Relaxed structures: Fm-3m Pt(100) on P4/mmm MnPd(001)

2 cells of Pt(100) on 1 of MnPd(001), with [010] along [110]; the film is strained by +2.1% and +2.1% in the plane and −3.6% along its normal. The learned potential PET-MAD placed the film on the substrate, for up to three pairs of terminations. DFT then relaxed up to 6 Å on each side of the interface, with the rest of the substrate held and the rest of the film rigid, and the same atoms of each slab alone.

The interface (Mn8Pd8Pt12), relaxed in r2SCAN+rVV10:
28
Lattice="4.0187 0 0 0 4.0187 0 0 0 38.4" pbc="T T F"
Pd 2.009 0 7.299
Pd 0 2.009 7.299
Mn 0 0 9.098
Mn 2.009 2.009 9.098
Pd 2.009 0 10.898
Pd 0 2.009 10.898
Mn 0 0 12.698
Mn 2.009 2.009 12.698
Pd 2.009 0 14.498
Pd 0 2.009 14.498
Mn 4.017 0 16.308
Mn 2.007 2.01 16.308
Pd 2.006 0.001 18.074
Pd 4.015 2.01 18.074
Mn 4.013 0.001 19.909
Mn 2.003 2.01 19.91
Pt 2.002 0.001 21.624
Pt 4.011 2.011 21.624
Pt 4.007 0.001 23.612
Pt 1.998 2.011 23.612
Pt 1.996 0.001 25.495
Pt 4.005 2.01 25.495
Pt 4.005 0.001 27.35
Pt 1.996 2.01 27.35
Pt 1.997 0.001 29.242
Pt 4.007 2.01 29.242
Pt 4.007 0.002 31.087
Pt 1.998 2.011 31.087

The strained slab of Fm-3m Pt(100) alone (Pt12), relaxed in r2SCAN+rVV10:
12
Lattice="4.0187 0 0 0 4.0187 0 0 0 22.4" pbc="T T F"
Pt 1.999 0 6.579
Pt 4.008 2.009 6.579
Pt 4.008 0 8.402
Pt 1.998 2.009 8.402
Pt 1.998 0 10.266
Pt 4.008 2.009 10.266
Pt 4.008 0 12.146
Pt 1.998 2.009 12.146
Pt 4.009 2.009 14.038
Pt 2 4.018 14.038
Pt 4.009 0.001 15.883
Pt 2 2.01 15.883
